Relaxed structures from a DFT study of CHNH2 adsorbed on Si-terminated MnP-type RhSi(011) (axes b < a < c)

They can include metastable forms and reference structures, such as a clean host or a free molecule. Learned potentials proposed many of the starting structures, and made any amorphous part.

A slab (CH3NRh48Si48), relaxed in rev-vdW-DF2 with the first 48 atoms held:
101
Lattice="13.2151 0 0 -5.5688 11.9845 0 0 0 22.5" pbc="T T F"
Si 12.645 1.027 6
Si 5.431 1.414 6
Si 7.949 4.023 6
Si 0.735 4.41 6
Si 3.253 7.019 6
Si 9.255 7.406 6
Si -1.443 10.016 6
Si 4.559 10.403 6
Rh 10.353 0.718 6.726
Rh 1.421 2.201 6.726
Rh 5.657 3.714 6.726
Rh 9.94 5.197 6.726
Rh 0.961 6.71 6.726
Rh 5.244 8.194 6.726
Rh -3.735 9.707 6.726
Rh 0.548 11.19 6.726
Rh 3.475 0.243 6.992
Rh 7.711 1.756 6.992
Rh -1.221 3.239 6.992
Rh 3.015 4.752 6.992
Rh 7.298 6.235 6.992
Rh -1.681 7.748 6.992
Rh 2.602 9.231 6.992
Rh 6.838 10.744 6.992
Si 3.701 2.543 7.718
Si 9.702 2.93 7.718
Si -0.995 5.539 7.718
Si 5.006 5.926 7.718
Si 7.524 8.535 7.718
Si 0.31 8.922 7.718
Si 2.828 11.531 7.718
Si -4.386 11.918 7.718
Si 0.161 2.173 8.795
Si 6.162 2.559 8.795
Si 8.68 5.169 8.795
Si 1.466 5.556 8.795
Si 3.984 8.165 8.795
Si -3.23 8.552 8.795
Si -0.712 11.161 8.795
Si 5.289 11.548 8.795
Rh 6.848 0.35 9.521
Rh 11.084 1.863 9.521
Rh 2.152 3.346 9.521
Rh 6.388 4.859 9.521
Rh -2.544 6.343 9.521
Rh 1.692 7.856 9.521
Rh 5.975 9.339 9.521
Rh -3.004 10.852 9.521
Rh 4.224 1.393 9.726
Rh -0.472 4.399 9.741
Rh 3.744 5.916 9.738
Rh 8.048 7.388 9.73
Rh 3.373 10.394 9.687
Rh 7.567 11.911 9.738
Rh 8.439 2.911 9.751
Rh -0.947 8.935 9.764
Si 1.101 10.088 10.391
Si 9.11 0.703 10.517
Si 1.926 1.089 10.476
Si 4.429 3.701 10.484
Si 10.451 4.076 10.487
Si -0.261 6.696 10.519
Si 5.756 7.07 10.473
Si 8.235 9.695 10.482
Si 4.744 9.451 11.642
Si -2.46 9.739 11.646
Si 5.652 0.445 11.672
Si 11.681 0.79 11.677
Si 0.909 3.488 11.679
Si 7.016 3.751 11.68
Si 9.441 6.446 11.672
Si 2.283 6.782 11.697
Rh 2.438 9.138 12.085
Rh 3.305 0.148 12.234
Rh 7.688 1.531 12.326
Rh -1.384 3.165 12.274
Rh 3.014 4.574 12.271
Rh 7.135 6.144 12.252
Rh -1.684 7.547 12.279
Rh -0.248 10.109 12.328
Rh 6.825 10.565 12.269
Rh 0.708 1.168 12.492
Rh 5.01 2.623 12.504
Rh 9.233 4.148 12.501
Rh 4.53 7.148 12.484
Rh 8.813 8.619 12.509
Rh 4.123 11.597 12.518
Rh 0.334 5.673 12.575
Si 2.708 2.333 13.018
Si 5.244 4.934 13.036
Si 6.513 8.323 13.038
Si -4.175 10.942 13.044
Si 9.919 1.926 13.071
Si -1.991 5.338 13.076
Si 0.573 8.03 13.177
Si 1.835 11.193 13.237
C 0.482 10.475 14.321
N 0.632 9.076 14.891
H -0.185 11.084 14.941
H 1.494 8.96 15.444
H -0.173 8.858 15.493

A slab (CH3NRh48Si48), relaxed in rev-vdW-DF2 with the first 48 atoms held:
101
Lattice="13.2151 0 0 -5.5688 11.9845 0 0 0 22.5" pbc="T T F"
Si 12.645 1.027 6
Si 5.431 1.414 6
Si 7.949 4.023 6
Si 0.735 4.41 6
Si 3.253 7.019 6
Si 9.255 7.406 6
Si -1.443 10.016 6
Si 4.559 10.403 6
Rh 10.353 0.718 6.726
Rh 1.421 2.201 6.726
Rh 5.657 3.714 6.726
Rh 9.94 5.197 6.726
Rh 0.961 6.71 6.726
Rh 5.244 8.194 6.726
Rh -3.735 9.707 6.726
Rh 0.548 11.19 6.726
Rh 3.475 0.243 6.992
Rh 7.711 1.756 6.992
Rh -1.221 3.239 6.992
Rh 3.015 4.752 6.992
Rh 7.298 6.235 6.992
Rh -1.681 7.748 6.992
Rh 2.602 9.231 6.992
Rh 6.838 10.744 6.992
Si 3.701 2.543 7.718
Si 9.702 2.93 7.718
Si -0.995 5.539 7.718
Si 5.006 5.926 7.718
Si 7.524 8.535 7.718
Si 0.31 8.922 7.718
Si 2.828 11.531 7.718
Si -4.386 11.918 7.718
Si 0.161 2.173 8.795
Si 6.162 2.559 8.795
Si 8.68 5.169 8.795
Si 1.466 5.556 8.795
Si 3.984 8.165 8.795
Si -3.23 8.552 8.795
Si -0.712 11.161 8.795
Si 5.289 11.548 8.795
Rh 6.848 0.35 9.521
Rh 11.084 1.863 9.521
Rh 2.152 3.346 9.521
Rh 6.388 4.859 9.521
Rh -2.544 6.343 9.521
Rh 1.692 7.856 9.521
Rh 5.975 9.339 9.521
Rh -3.004 10.852 9.521
Rh 4.225 1.396 9.728
Rh 8.426 2.908 9.714
Rh -0.463 4.395 9.736
Rh 3.744 5.918 9.736
Rh 8.047 7.389 9.729
Rh -0.953 8.909 9.744
Rh 3.356 10.4 9.749
Rh 7.566 11.908 9.733
Si 10.46 4.082 10.399
Si 9.111 0.721 10.519
Si 1.935 1.081 10.466
Si 4.416 3.705 10.486
Si -0.29 6.713 10.49
Si 5.75 7.08 10.478
Si 8.257 9.694 10.483
Si 1.058 10.075 10.491
Si 0.937 3.465 11.639
Si 6.962 3.767 11.649
Si 5.625 0.471 11.675
Si 11.655 0.785 11.657
Si 9.461 6.45 11.69
Si 2.31 6.802 11.673
Si 4.735 9.479 11.679
Si -2.374 9.762 11.679
Rh -1.361 3.12 12.174
Rh 7.138 6.154 12.241
Rh 3.312 0.167 12.255
Rh 7.707 1.58 12.304
Rh 9.197 4.139 12.316
Rh 3.004 4.588 12.276
Rh -1.694 7.545 12.318
Rh 2.444 9.171 12.284
Rh 6.839 10.573 12.261
Rh 0.707 1.169 12.466
Rh 4.997 2.645 12.514
Rh 0.3 5.618 12.472
Rh 4.541 7.167 12.5
Rh 8.838 8.63 12.51
Rh -0.155 10.157 12.507
Rh 4.159 11.671 12.541
Si 2.7 2.341 13.037
Si 5.234 4.957 13.043
Si 6.536 8.337 13.028
Si -4.152 10.942 13.033
Si -2.014 5.245 13.14
Si 0.538 7.929 13.056
Si 1.836 11.344 13.074
Si 9.919 2.03 13.269
C 11.322 2.798 14.256
H 12.03 2.206 14.846
N 11.175 4.196 14.843
H 10.331 4.297 15.423
H -1.222 4.411 15.43

A slab (CH3NRh48Si48), relaxed in rev-vdW-DF2 with the first 48 atoms held:
101
Lattice="13.2151 0 0 -5.5688 11.9845 0 0 0 22.5" pbc="T T F"
Si 12.645 1.027 6
Si 5.431 1.414 6
Si 7.949 4.023 6
Si 0.735 4.41 6
Si 3.253 7.019 6
Si 9.255 7.406 6
Si -1.443 10.016 6
Si 4.559 10.403 6
Rh 10.353 0.718 6.726
Rh 1.421 2.201 6.726
Rh 5.657 3.714 6.726
Rh 9.94 5.197 6.726
Rh 0.961 6.71 6.726
Rh 5.244 8.194 6.726
Rh -3.735 9.707 6.726
Rh 0.548 11.19 6.726
Rh 3.475 0.243 6.992
Rh 7.711 1.756 6.992
Rh -1.221 3.239 6.992
Rh 3.015 4.752 6.992
Rh 7.298 6.235 6.992
Rh -1.681 7.748 6.992
Rh 2.602 9.231 6.992
Rh 6.838 10.744 6.992
Si 3.701 2.543 7.718
Si 9.702 2.93 7.718
Si -0.995 5.539 7.718
Si 5.006 5.926 7.718
Si 7.524 8.535 7.718
Si 0.31 8.922 7.718
Si 2.828 11.531 7.718
Si -4.386 11.918 7.718
Si 0.161 2.173 8.795
Si 6.162 2.559 8.795
Si 8.68 5.169 8.795
Si 1.466 5.556 8.795
Si 3.984 8.165 8.795
Si -3.23 8.552 8.795
Si -0.712 11.161 8.795
Si 5.289 11.548 8.795
Rh 6.848 0.35 9.521
Rh 11.084 1.863 9.521
Rh 2.152 3.346 9.521
Rh 6.388 4.859 9.521
Rh -2.544 6.343 9.521
Rh 1.692 7.856 9.521
Rh 5.975 9.339 9.521
Rh -3.004 10.852 9.521
Rh 4.229 1.407 9.744
Rh 8.441 2.924 9.732
Rh -0.472 4.392 9.732
Rh 3.744 5.92 9.718
Rh 8.044 7.386 9.726
Rh -0.951 8.912 9.732
Rh 3.352 10.384 9.734
Rh 7.569 11.908 9.734
Si 9.123 0.711 10.479
Si 1.929 1.087 10.486
Si 4.434 3.719 10.481
Si 10.449 4.08 10.474
Si -0.27 6.701 10.48
Si 5.752 7.072 10.485
Si 8.248 9.694 10.483
Si 1.058 10.068 10.479
Si 5.611 0.444 11.655
Si 11.707 0.788 11.666
Si 0.92 3.451 11.667
Si 6.967 3.813 11.678
Si 9.432 6.457 11.662
Si 2.313 6.775 11.661
Si 4.747 9.438 11.672
Si -2.385 9.78 11.666
Rh 3.017 4.556 12.224
Rh 7.142 6.163 12.247
Rh 3.305 0.165 12.262
Rh 7.701 1.578 12.257
Rh -1.388 3.164 12.254
Rh -1.684 7.568 12.264
Rh 2.442 9.151 12.258
Rh 6.832 10.559 12.267
Rh 0.712 1.172 12.503
Rh 5.011 2.599 12.479
Rh 9.22 4.158 12.496
Rh 0.316 5.629 12.494
Rh 4.528 7.142 12.49
Rh 8.838 8.634 12.502
Rh -0.157 10.149 12.501
Rh 4.14 11.624 12.494
Si 9.929 1.95 13.028
Si -1.995 5.336 13.038
Si 0.546 7.935 13.039
Si -4.157 10.938 13.043
Si 1.841 11.328 13.037
Si 2.713 2.354 13.079
Si 6.531 8.31 13.06
Si 5.22 4.956 13.2
C 5.557 4.04 14.786
H 7.585 4.226 14.819
N 6.762 3.883 15.33
H 4.73 3.617 15.366
H 6.931 3.209 16.075

A slab (CH3NRh48Si48), relaxed in rev-vdW-DF2 with the first 48 atoms held:
101
Lattice="13.2151 0 0 -5.5688 11.9845 0 0 0 22.5" pbc="T T F"
Si 12.645 1.027 6
Si 5.431 1.414 6
Si 7.949 4.023 6
Si 0.735 4.41 6
Si 3.253 7.019 6
Si 9.255 7.406 6
Si -1.443 10.016 6
Si 4.559 10.403 6
Rh 10.353 0.718 6.726
Rh 1.421 2.201 6.726
Rh 5.657 3.714 6.726
Rh 9.94 5.197 6.726
Rh 0.961 6.71 6.726
Rh 5.244 8.194 6.726
Rh -3.735 9.707 6.726
Rh 0.548 11.19 6.726
Rh 3.475 0.243 6.992
Rh 7.711 1.756 6.992
Rh -1.221 3.239 6.992
Rh 3.015 4.752 6.992
Rh 7.298 6.235 6.992
Rh -1.681 7.748 6.992
Rh 2.602 9.231 6.992
Rh 6.838 10.744 6.992
Si 3.701 2.543 7.718
Si 9.702 2.93 7.718
Si -0.995 5.539 7.718
Si 5.006 5.926 7.718
Si 7.524 8.535 7.718
Si 0.31 8.922 7.718
Si 2.828 11.531 7.718
Si -4.386 11.918 7.718
Si 0.161 2.173 8.795
Si 6.162 2.559 8.795
Si 8.68 5.169 8.795
Si 1.466 5.556 8.795
Si 3.984 8.165 8.795
Si -3.23 8.552 8.795
Si -0.712 11.161 8.795
Si 5.289 11.548 8.795
Rh 6.848 0.35 9.521
Rh 11.084 1.863 9.521
Rh 2.152 3.346 9.521
Rh 6.388 4.859 9.521
Rh -2.544 6.343 9.521
Rh 1.692 7.856 9.521
Rh 5.975 9.339 9.521
Rh -3.004 10.852 9.521
Rh 4.228 1.393 9.724
Rh 8.441 2.921 9.732
Rh -0.471 4.39 9.732
Rh 3.745 5.917 9.728
Rh 8.045 7.385 9.732
Rh -0.951 8.913 9.732
Rh 3.351 10.383 9.733
Rh 7.572 11.912 9.734
Si 9.122 0.709 10.479
Si 1.949 1.084 10.474
Si 4.423 3.708 10.47
Si 10.453 4.078 10.479
Si -0.266 6.7 10.475
Si 5.753 7.072 10.483
Si 8.254 9.695 10.486
Si 1.059 10.069 10.483
Si 5.604 0.453 11.666
Si 11.692 0.784 11.659
Si 0.953 3.423 11.676
Si 6.996 3.788 11.672
Si 9.434 6.457 11.665
Si 2.32 6.787 11.652
Si 4.743 9.447 11.668
Si -2.385 9.787 11.672
Rh 3.005 4.58 12.232
Rh 3.301 0.161 12.264
Rh 7.703 1.578 12.255
Rh -1.369 3.155 12.272
Rh 7.134 6.146 12.265
Rh -1.679 7.568 12.258
Rh 2.444 9.154 12.269
Rh 6.836 10.557 12.262
Rh 0.696 1.143 12.443
Rh 4.993 2.622 12.457
Rh 9.237 4.158 12.493
Rh 0.328 5.628 12.487
Rh 4.542 7.151 12.502
Rh 8.842 8.631 12.505
Rh -0.155 10.148 12.501
Rh 4.137 11.627 12.5
Si 9.937 1.949 13.038
Si -1.976 5.334 13.025
Si 0.549 7.933 13.036
Si 6.536 8.327 13.041
Si 1.837 11.332 13.041
Si 5.219 4.92 13.069
Si -4.15 10.943 13.067
Si 2.707 2.331 13.214
H 0.28 2.909 14.798
C 2.3 3.163 14.836
N 1.077 3.26 15.345
H 3.091 3.634 15.431
H 0.865 3.887 16.119

A slab (CH3NRh48Si48), relaxed in rev-vdW-DF2 with the first 48 atoms held:
101
Lattice="13.2151 0 0 -5.5688 11.9845 0 0 0 22.5" pbc="T T F"
Si 12.645 1.027 6
Si 5.431 1.414 6
Si 7.949 4.023 6
Si 0.735 4.41 6
Si 3.253 7.019 6
Si 9.255 7.406 6
Si -1.443 10.016 6
Si 4.559 10.403 6
Rh 10.353 0.718 6.726
Rh 1.421 2.201 6.726
Rh 5.657 3.714 6.726
Rh 9.94 5.197 6.726
Rh 0.961 6.71 6.726
Rh 5.244 8.194 6.726
Rh -3.735 9.707 6.726
Rh 0.548 11.19 6.726
Rh 3.475 0.243 6.992
Rh 7.711 1.756 6.992
Rh -1.221 3.239 6.992
Rh 3.015 4.752 6.992
Rh 7.298 6.235 6.992
Rh -1.681 7.748 6.992
Rh 2.602 9.231 6.992
Rh 6.838 10.744 6.992
Si 3.701 2.543 7.718
Si 9.702 2.93 7.718
Si -0.995 5.539 7.718
Si 5.006 5.926 7.718
Si 7.524 8.535 7.718
Si 0.31 8.922 7.718
Si 2.828 11.531 7.718
Si -4.386 11.918 7.718
Si 0.161 2.173 8.795
Si 6.162 2.559 8.795
Si 8.68 5.169 8.795
Si 1.466 5.556 8.795
Si 3.984 8.165 8.795
Si -3.23 8.552 8.795
Si -0.712 11.161 8.795
Si 5.289 11.548 8.795
Rh 6.848 0.35 9.521
Rh 11.084 1.863 9.521
Rh 2.152 3.346 9.521
Rh 6.388 4.859 9.521
Rh -2.544 6.343 9.521
Rh 1.692 7.856 9.521
Rh 5.975 9.339 9.521
Rh -3.004 10.852 9.521
Rh 4.222 1.396 9.732
Rh 8.442 2.924 9.723
Rh -0.475 4.39 9.73
Rh 3.745 5.915 9.732
Rh 8.047 7.387 9.732
Rh -0.951 8.911 9.733
Rh 7.566 11.909 9.729
Rh 3.359 10.4 9.75
Si 9.133 0.725 10.498
Si 1.926 1.084 10.477
Si 4.427 3.705 10.482
Si 10.448 4.077 10.49
Si -0.271 6.699 10.484
Si 5.754 7.072 10.48
Si 8.25 9.698 10.479
Si 1.056 10.076 10.475
Si 5.611 0.464 11.659
Si 11.673 0.823 11.66
Si 0.916 3.466 11.663
Si 7.013 3.779 11.662
Si 9.444 6.446 11.671
Si 2.314 6.784 11.665
Si 4.744 9.432 11.656
Si -2.386 9.779 11.664
Rh 7.719 1.562 12.242
Rh 3.308 0.169 12.257
Rh -1.376 3.172 12.258
Rh 3.015 4.575 12.266
Rh 7.14 6.156 12.258
Rh -1.686 7.568 12.268
Rh 2.436 9.159 12.252
Rh 6.83 10.57 12.26
Rh 0.707 1.17 12.493
Rh 5.013 2.635 12.499
Rh 9.227 4.151 12.499
Rh 0.319 5.641 12.502
Rh 4.541 7.155 12.502
Rh 8.836 8.63 12.496
Rh -0.163 10.156 12.491
Rh 4.16 11.584 12.513
Si 2.704 2.343 13.04
Si 5.246 4.941 13.041
Si 0.543 7.944 13.039
Si 6.539 8.333 13.039
Si -4.159 10.943 13.029
Si 1.824 11.343 13.043
Si -1.988 5.326 13.063
Si 9.93 1.97 13.204
C 10.313 0.784 14.582
H 11.361 0.494 14.716
H 8.511 0.615 15.55
N 9.507 0.402 15.597
H 4.205 11.629 16.221
